Relaxed point defects in Sr3Au4Ga4 (Immm)

Each is one defect in a periodic cell, named by the atoms that it adds and removes. Nearby atoms may have rearranged, and its site needn't be the most stable one. Unless it was free, the lattice is the bulk crystal's, which may come from another functional.

One Ga vacancy (Au20Ga19Sr15), relaxed in r2SCAN:
54
Lattice="-8.7568 4.5058 0 -4.3784 -9.0116 0 -10.946 20.2761 13.2114" pbc="T T T"
Sr -8.796 -4.503 0.008
Sr -4.373 -4.492 -0.001
Sr -4.382 -0.004 0.008
Sr -8.723 4.513 0.023
Au -10.934 -2.146 1.346
Au -6.626 -2.25 1.414
Au -10.899 2.25 1.418
Au -6.581 2.156 1.352
Au -2.199 2.251 1.414
Ga -6.535 -4.515 2.576
Ga -10.99 4.515 2.583
Ga -10.82 0.037 2.675
Ga -6.702 -0.03 2.674
Sr -8.836 -2.336 3.944
Sr -13.137 2.249 3.915
Sr -8.682 6.739 3.903
Sr -13.207 6.775 3.911
Sr -8.685 2.329 3.955
Au -10.972 4.543 5.107
Au -10.929 8.981 5.104
Au -15.332 4.437 5.202
Au -6.563 9.071 5.208
Au -6.576 4.502 5.449
Ga -10.944 2.315 6.592
Ga -13.114 4.504 6.597
Ga -8.872 4.53 6.622
Ga -15.303 6.662 6.616
Ga -10.932 6.76 6.585
Ga -13.03 8.989 6.618
Ga -8.784 9 6.596
Ga -10.946 11.207 6.598
Ga -15.347 11.355 6.622
Ga -13.133 13.515 6.611
Au -13.11 6.748 8.03
Au -17.505 6.765 8.016
Au -13.14 11.252 8.008
Au -8.754 11.26 8.026
Au -17.523 11.27 8.057
Sr -15.328 9.008 9.25
Sr -10.931 9.005 9.298
Sr -15.335 13.542 9.263
Sr -10.933 13.497 9.265
Sr -15.331 18.033 9.305
Ga -17.499 11.256 10.618
Ga -13.151 11.268 10.561
Ga -17.501 15.775 10.6
Ga -13.144 15.756 10.578
Ga -17.492 20.299 10.594
Au -17.508 13.516 11.8
Au -13.132 13.489 11.774
Au -21.909 13.558 11.779
Au -17.529 18.033 11.785
Au -13.111 18.007 11.794
Sr -19.705 20.282 13.189
